Relaxed structures from a DFT study of B on C's site at the 30° Shockley partial in C (Fd-3m)

They can include metastable forms and reference structures, such as a clean host or a free molecule. Learned potentials proposed many of the starting structures, and made any amorphous part.

The defect in the dipole's cell (BC575, charge -1), relaxed in r2SCAN:
576
Lattice="13.4648 -12.3769 0.6472 12.7765 12.3769 -0.4994 0 0 10.0687" pbc="T T T"
C 7.857 5.919 -0.177
C 10.814 3.851 -0.057
C 16.621 4.382 -0.077
C 12.256 5.909 -0.053
C 16.611 5.913 -0.087
C 9.33 6.427 -0.106
C 18.055 6.432 -0.129
C 9.342 7.975 -0.089
C 9.403 1.783 -0.024
C 13.777 1.799 0.011
C 10.849 2.31 -0.018
C 15.213 2.32 -0.013
C 15.182 3.859 -0.045
C 12.268 4.367 -0.045
C 13.711 6.421 -0.049
C 13.719 7.961 -0.034
C 10.818 8.486 -0.04
C 15.169 8.47 -0.043
C 10.862 10.032 0.012
C 15.192 10.01 -0.007
C 12.331 10.544 0.037
C 8.116 -0.292 0.133
C 12.399 -0.262 0.084
C 9.508 0.238 0.076
C 8.142 -1.853 0.206
C 18.381 -4.359 0.306
C 6.736 -3.941 0.311
C 6.735 -2.455 0.303
C 5.28 -4.429 0.374
C 19.856 -3.826 0.375
C 19.857 -2.252 0.356
C 3.85 -1.86 0.468
C 21.388 -1.775 0.613
C 3.884 -0.282 0.56
C 2.502 0.25 0.624
C 2.627 1.815 0.743
C 25.877 -0.263 0.765
C 24.458 0.267 0.8
C 4.128 2.317 0.804
C 21.508 -0.217 0.871
C 4.161 3.864 0.864
C 21.669 2.392 0.995
C 21.682 3.914 1.01
C 5.643 4.359 0.977
C 7.122 6.447 1.044
C 20.232 1.905 1.115
C 8.607 3.843 1.139
C 18.788 4.412 1.11
C 18.782 5.931 1.106
C 6.025 -0.436 1.202
C 7.182 1.745 1.155
C 15.951 1.81 1.248
C 8.639 2.295 1.187
C 17.378 2.339 1.201
C 13.004 3.853 1.224
C 17.353 3.877 1.17
C 10.071 4.364 1.18
C 14.45 4.369 1.214
C 10.063 5.91 1.169
C 14.438 5.907 1.205
C 11.527 6.424 1.2
C 15.885 6.421 1.185
C 11.538 7.968 1.219
C 15.889 7.954 1.194
C 13.002 8.479 1.236
C 14.579 -0.257 1.332
C 18.894 -0.209 1.312
C 11.659 0.251 1.333
C 16.011 0.266 1.305
C 11.595 1.794 1.266
C 13.038 2.312 1.258
C 13.037 10.023 1.279
C 14.493 10.536 1.281
C 11.748 -10.541 1.386
C 13.205 -10.027 1.387
C 13.239 -8.484 1.43
C 14.702 -7.974 1.447
C 13.235 -3.859 1.441
C 13.2 -2.318 1.407
C 10.288 -1.815 1.417
C 14.643 -1.8 1.399
C 10.228 -0.272 1.36
C 7.346 0.203 1.351
C 10.35 -7.957 1.471
C 10.354 -6.426 1.481
C 14.713 -6.43 1.465
C 11.801 -5.912 1.46
C 16.177 -5.919 1.496
C 11.789 -4.375 1.451
C 16.169 -4.37 1.485
C 8.886 -3.882 1.496
C 17.632 -3.848 1.524
C 8.861 -2.344 1.464
C 17.6 -2.3 1.476
C 6.008 -1.909 1.55
C 19.058 -1.752 1.506
C 20.217 0.43 1.462
C 19.118 -6.451 1.619
C 7.456 -5.935 1.56
C 7.45 -4.416 1.556
C 20.596 -4.363 1.685
C 4.557 -3.917 1.657
C 4.572 -2.393 1.672
C 22.08 -3.87 1.801
C 4.737 0.213 1.794
C 22.11 -2.321 1.866
C 23.614 -1.821 1.924
C 1.782 -0.271 1.865
C 0.363 0.258 1.901
C 23.738 -0.255 2.041
C 22.356 0.277 2.105
C 4.864 1.765 2.059
C 22.389 1.856 2.198
C 6.385 2.248 2.303
C 6.385 3.824 2.286
C 20.959 4.426 2.292
C 7.857 5.919 2.341
C 19.506 2.449 2.362
C 19.503 3.937 2.354
C 7.858 4.355 2.357
C 16.624 4.38 2.44
C 16.612 5.913 2.43
C 9.329 6.43 2.408
C 18.057 6.432 2.388
C 9.339 7.983 2.427
C 18.124 0.286 2.531
C 9.394 1.781 2.496
C 13.78 1.799 2.527
C 18.098 1.848 2.459
C 10.846 2.307 2.501
C 15.216 2.319 2.504
C 10.812 3.849 2.461
C 15.184 3.859 2.472
C 12.268 4.366 2.473
C 12.257 5.908 2.464
C 13.712 6.421 2.468
C 13.722 7.962 2.482
C 10.816 8.487 2.478
C 15.175 8.473 2.473
C 10.853 10.033 2.53
C 15.207 10.015 2.508
C 13.911 -10.551 2.632
C 12.406 -0.261 2.6
C 16.731 -0.243 2.589
C 9.469 0.24 2.606
C 13.839 0.256 2.58
C 12.326 10.545 2.554
C 11.048 -10.014 2.673
C 15.385 -10.036 2.656
C 11.07 -8.475 2.709
C 15.423 -8.492 2.706
C 12.521 -7.966 2.7
C 12.528 -6.426 2.714
C 13.982 -5.914 2.718
C 9.617 -4.386 2.742
C 13.971 -4.373 2.709
C 11.057 -3.864 2.71
C 15.425 -3.857 2.721
C 11.026 -2.325 2.677
C 15.389 -2.315 2.682
C 8.119 -1.835 2.728
C 12.461 -1.805 2.654
C 16.836 -1.789 2.688
C 8.024 -0.301 2.661
C 16.899 -7.988 2.755
C 8.183 -6.436 2.795
C 16.911 -6.436 2.774
C 9.628 -5.917 2.752
C 18.383 -5.924 2.84
C 18.382 -4.361 2.823
C 6.717 -3.899 2.833
C 6.701 -2.354 2.824
C 5.277 -4.42 2.892
C 19.858 -3.832 2.893
C 19.862 -2.264 2.874
C 3.886 -1.859 2.983
C 21.4 -1.782 3.111
C 3.989 -0.302 3.065
C 2.55 0.245 3.124
C 20.271 0.427 3.175
C 25.867 -0.263 3.293
C 21.584 -0.224 3.323
C 24.446 0.267 3.33
C 2.639 1.81 3.254
C 4.133 2.309 3.317
C 4.164 3.861 3.378
C 20.257 1.9 3.539
C 21.678 2.395 3.492
C 21.686 3.915 3.521
C 5.644 4.358 3.493
C 18.788 4.412 3.637
C 18.782 5.932 3.631
C 7.121 6.446 3.562
C 7.16 1.738 3.682
C 8.632 2.289 3.706
C 17.377 2.339 3.724
C 8.604 3.84 3.657
C 13.004 3.853 3.741
C 17.352 3.877 3.693
C 10.07 4.362 3.695
C 14.45 4.369 3.731
C 10.062 5.909 3.684
C 14.438 5.907 3.722
C 11.527 6.423 3.716
C 15.884 6.421 3.702
C 11.539 7.967 3.734
C 15.887 7.952 3.713
C 18.969 -0.208 3.764
C 11.663 0.251 3.842
C 16.005 0.265 3.832
C 11.596 1.794 3.781
C 15.949 1.81 3.77
C 13.038 2.312 3.774
C 13.003 8.478 3.751
C 13.039 10.022 3.792
C 14.496 10.536 3.792
C 11.745 -10.542 3.907
C 13.203 -10.027 3.907
C 13.238 -8.484 3.948
C 13.2 -2.318 3.925
C 10.29 -1.815 3.929
C 14.641 -1.801 3.917
C 10.235 -0.27 3.868
C 14.576 -0.257 3.857
C 7.27 0.201 3.936
C 10.352 -7.956 3.987
C 14.701 -7.973 3.964
C 10.355 -6.425 3.997
C 14.713 -6.429 3.982
C 11.801 -5.912 3.978
C 16.177 -5.918 4.013
C 11.789 -4.375 3.968
C 16.169 -4.369 4.002
C 8.887 -3.882 4.007
C 13.234 -3.859 3.958
C 17.635 -3.846 4.041
C 8.863 -2.345 3.976
C 17.606 -2.294 3.991
C 19.08 -1.745 4.018
C 19.118 -6.452 4.136
C 7.456 -5.935 4.069
C 7.451 -4.416 4.063
C 20.594 -4.363 4.204
C 4.553 -3.92 4.179
C 4.562 -2.4 4.208
C 5.983 -1.906 4.161
C 22.077 -3.868 4.319
C 22.103 -2.313 4.377
C 23.602 -1.816 4.445
C 1.794 -0.272 4.37
C 4.657 0.219 4.378
C 0.373 0.258 4.407
C 5.969 -0.433 4.525
C 23.69 -0.25 4.577
C 22.25 0.296 4.638
C 4.842 1.775 4.588
C 22.354 1.854 4.718
C 6.378 2.259 4.824
C 6.381 3.827 4.804
C 20.962 4.417 4.808
C 19.539 2.348 4.877
C 19.522 3.894 4.867
C 7.857 4.356 4.874
C 7.856 5.918 4.857
C 16.611 5.913 4.948
C 9.33 6.427 4.921
C 18.055 6.432 4.905
C 9.342 7.974 4.94
C 18.216 0.294 5.041
C 9.403 1.783 5.011
C 13.777 1.799 5.045
C 18.121 1.829 4.972
C 10.849 2.31 5.017
C 15.213 2.319 5.022
C 10.814 3.851 4.977
C 15.182 3.859 4.99
C 12.268 4.367 4.99
C 16.621 4.381 4.957
C 12.256 5.909 4.981
C 13.711 6.421 4.985
C 13.719 7.961 5
C 10.818 8.486 4.991
C 15.17 8.47 4.991
C 10.862 10.032 5.042
C 15.193 10.01 5.028
C 13.916 -10.551 5.146
C 12.399 -0.262 5.119
C 16.77 -0.246 5.093
C 9.508 0.238 5.11
C 13.832 0.256 5.099
C 12.332 10.544 5.065
C 11.035 -10.02 5.192
C 15.388 -10.037 5.17
C 11.065 -8.478 5.227
C 15.424 -8.493 5.221
C 12.518 -7.968 5.217
C 12.527 -6.427 5.232
C 13.982 -5.915 5.235
C 13.971 -4.372 5.226
C 11.055 -3.864 5.227
C 15.426 -3.857 5.237
C 11.023 -2.324 5.195
C 15.39 -2.313 5.196
C 8.142 -1.853 5.24
C 12.459 -1.805 5.171
C 16.84 -1.789 5.201
C 8.116 -0.292 5.168
C 16.899 -7.99 5.271
C 8.181 -6.435 5.311
C 16.911 -6.437 5.29
C 9.627 -5.918 5.269
C 9.615 -4.385 5.259
C 18.38 -4.361 5.341
C 6.736 -3.941 5.346
C 6.735 -2.455 5.337
C 18.382 -5.925 5.357
C 5.28 -4.429 5.408
C 19.854 -3.829 5.411
C 19.853 -2.253 5.396
C 3.85 -1.86 5.503
C 21.385 -1.777 5.634
C 3.884 -0.282 5.595
C 2.502 0.25 5.659
C 25.877 -0.264 5.798
C 24.457 0.266 5.837
C 2.627 1.815 5.777
C 4.128 2.317 5.839
C 21.507 -0.221 5.911
C 4.16 3.863 5.898
C 21.668 2.391 6.028
C 21.682 3.913 6.042
C 5.643 4.359 6.011
C 18.788 4.413 6.143
C 18.782 5.932 6.14
C 7.121 6.448 6.078
C 6.025 -0.436 6.236
C 7.182 1.745 6.189
C 20.231 1.902 6.151
C 8.639 2.295 6.221
C 17.378 2.34 6.236
C 8.607 3.843 6.173
C 17.352 3.877 6.203
C 10.071 4.365 6.213
C 14.45 4.37 6.248
C 10.062 5.913 6.202
C 14.438 5.907 6.239
C 11.526 6.425 6.234
C 15.885 6.422 6.219
C 15.889 7.954 6.229
C 16.011 0.266 6.339
C 11.594 1.794 6.301
C 15.951 1.81 6.281
C 13.038 2.313 6.292
C 13.004 3.854 6.258
C 11.537 7.969 6.253
C 13 8.479 6.269
C 13.034 10.023 6.313
C 14.491 10.536 6.314
C 11.748 -10.542 6.42
C 13.205 -10.028 6.421
C 13.201 -2.318 6.441
C 14.643 -1.8 6.432
C 10.228 -0.272 6.394
C 14.58 -0.257 6.366
C 18.893 -0.212 6.351
C 7.346 0.203 6.386
C 11.659 0.251 6.367
C 13.239 -8.485 6.464
C 10.35 -7.958 6.505
C 14.701 -7.975 6.481
C 10.354 -6.426 6.514
C 14.712 -6.43 6.499
C 11.801 -5.912 6.495
C 16.176 -5.92 6.53
C 11.789 -4.375 6.485
C 16.167 -4.372 6.519
C 8.886 -3.882 6.53
C 13.235 -3.859 6.475
C 8.861 -2.344 6.498
C 17.592 -2.301 6.505
C 10.288 -1.815 6.452
C 19.043 -1.761 6.546
C 20.217 0.428 6.506
C 7.456 -5.935 6.594
C 7.45 -4.416 6.59
C 17.628 -3.851 6.558
C 6.008 -1.909 6.584
C 19.117 -6.452 6.653
C 20.595 -4.362 6.719
C 4.557 -3.916 6.691
C 4.572 -2.393 6.706
C 22.085 -3.87 6.823
C 4.736 0.213 6.829
C 22.126 -2.339 6.865
C 23.611 -1.826 6.948
C 1.781 -0.272 6.899
C 0.362 0.257 6.936
C 23.734 -0.256 7.076
C 22.357 0.287 7.148
C 4.864 1.765 7.094
C 22.393 1.861 7.228
C 6.385 2.248 7.338
C 6.385 3.824 7.32
C 20.959 4.426 7.326
C 19.504 2.454 7.396
C 19.502 3.939 7.387
C 7.858 4.357 7.391
C 7.856 5.921 7.375
C 9.328 6.434 7.443
C 18.057 6.432 7.423
C 9.394 1.782 7.531
C 18.097 1.849 7.493
C 10.846 2.308 7.535
C 15.216 2.319 7.539
C 10.812 3.851 7.495
C 15.184 3.859 7.506
C 12.267 4.367 7.507
C 16.624 4.381 7.474
C 12.256 5.909 7.498
C 16.612 5.913 7.465
C 13.712 6.422 7.502
C 9.339 7.987 7.462
C 13.72 7.963 7.517
C 10.813 8.489 7.512
C 15.174 8.473 7.507
C 15.205 10.015 7.543
C 12.406 -0.261 7.635
C 16.73 -0.243 7.623
C 9.469 0.24 7.641
C 13.839 0.256 7.615
C 18.125 0.287 7.568
C 13.78 1.8 7.562
C 10.848 10.033 7.564
C 12.321 10.545 7.589
C 13.91 -10.551 7.666
C 11.048 -10.011 7.706
C 15.384 -10.036 7.69
C 11.071 -8.473 7.743
C 15.422 -8.493 7.74
C 12.521 -7.965 7.734
C 12.529 -6.426 7.749
C 13.971 -4.372 7.744
C 11.057 -3.864 7.744
C 11.026 -2.325 7.712
C 15.388 -2.315 7.716
C 12.461 -1.805 7.688
C 16.833 -1.789 7.722
C 8.025 -0.301 7.695
C 16.897 -7.99 7.789
C 8.184 -6.436 7.828
C 16.909 -6.439 7.808
C 9.628 -5.917 7.786
C 13.982 -5.914 7.752
C 9.618 -4.386 7.776
C 15.425 -3.857 7.755
C 8.119 -1.835 7.762
C 18.378 -5.927 7.874
C 5.277 -4.42 7.926
C 18.378 -4.369 7.857
C 6.717 -3.899 7.867
C 19.843 -3.83 7.921
C 6.701 -2.354 7.858
C 19.821 -2.271 7.886
C 3.885 -1.859 8.017
B 21.388 -1.779 8.144
C 3.988 -0.302 8.099
C 2.549 0.245 8.158
C 20.276 0.439 8.216
C 25.865 -0.264 8.327
C 2.639 1.81 8.288
C 21.591 -0.189 8.373
C 24.445 0.265 8.364
C 4.133 2.309 8.351
C 4.163 3.86 8.412
C 21.678 2.401 8.527
C 5.644 4.358 8.527
C 20.252 1.91 8.573
C 21.687 3.918 8.555
C 7.121 6.45 8.596
C 7.16 1.738 8.716
C 8.632 2.29 8.741
C 8.603 3.841 8.691
C 17.352 3.877 8.727
C 10.07 4.363 8.73
C 18.788 4.413 8.671
C 10.061 5.912 8.72
C 18.782 5.932 8.665
C 15.884 6.421 8.736
C 15.887 7.952 8.747
C 18.968 -0.206 8.798
C 11.596 1.795 8.816
C 15.949 1.81 8.804
C 13.038 2.313 8.808
C 17.376 2.34 8.758
C 13.004 3.854 8.775
C 14.45 4.369 8.765
C 14.438 5.907 8.756
C 11.526 6.424 8.751
C 11.538 7.968 8.769
C 13.001 8.479 8.786
C 13.036 10.022 8.827
C 14.495 10.536 8.827
C 11.744 -10.542 8.941
C 13.202 -10.027 8.942
C 10.235 -0.27 8.902
C 14.576 -0.257 8.891
C 11.663 0.251 8.876
C 16.004 0.265 8.866
C 13.238 -8.484 8.983
C 10.353 -7.955 9.021
C 14.7 -7.974 8.999
C 10.355 -6.424 9.032
C 14.712 -6.429 9.017
C 11.802 -5.911 9.012
C 16.177 -5.918 9.048
C 11.789 -4.374 9.003
C 16.169 -4.369 9.037
C 8.887 -3.882 9.041
C 13.235 -3.859 8.993
C 8.863 -2.345 9.01
C 13.2 -2.318 8.96
C 17.6 -2.292 9.03
C 10.29 -1.815 8.963
C 14.642 -1.8 8.952
C 19.067 -1.747 9.041
C 7.27 0.202 8.97
C 7.456 -5.935 9.103
C 7.451 -4.416 9.097
C 17.633 -3.846 9.075
C 19.118 -6.451 9.17
C 20.595 -4.358 9.236
C 4.553 -3.92 9.214
C 4.562 -2.4 9.242
C 5.983 -1.906 9.195
C 22.083 -3.865 9.365
C 22.124 -2.324 9.445
C 1.793 -0.272 9.405
C 4.657 0.219 9.412
C 0.373 0.257 9.442
C 23.601 -1.821 9.491
C 5.969 -0.433 9.559
C 23.688 -0.25 9.612
C 4.842 1.775 9.622
C 22.252 0.313 9.668
C 22.357 1.863 9.757
C 6.381 3.827 9.839
C 20.962 4.418 9.843
C 6.378 2.259 9.858
C 19.538 2.352 9.91
C 19.522 3.896 9.902
C 7.857 4.356 9.908
C 18.12 1.83 10.006
C 16.769 -0.245 10.128
C 13.832 0.256 10.133
C 18.215 0.294 10.071
C 13.915 -10.551 10.18
C 11.035 -10.015 10.227
C 15.387 -10.037 10.205
C 11.023 -2.324 10.229
C 15.39 -2.313 10.234
C 12.459 -1.805 10.206
C 16.839 -1.788 10.238
C 11.066 -8.476 10.261
C 15.424 -8.493 10.256
C 12.519 -7.966 10.252
C 16.899 -7.99 10.305
C 8.181 -6.435 10.346
C 12.528 -6.426 10.266
C 16.912 -6.437 10.324
C 9.627 -5.917 10.304
C 13.982 -5.914 10.27
C 9.615 -4.385 10.294
C 13.972 -4.372 10.261
C 11.055 -3.864 10.261
C 15.426 -3.856 10.273
C 18.383 -5.924 10.391
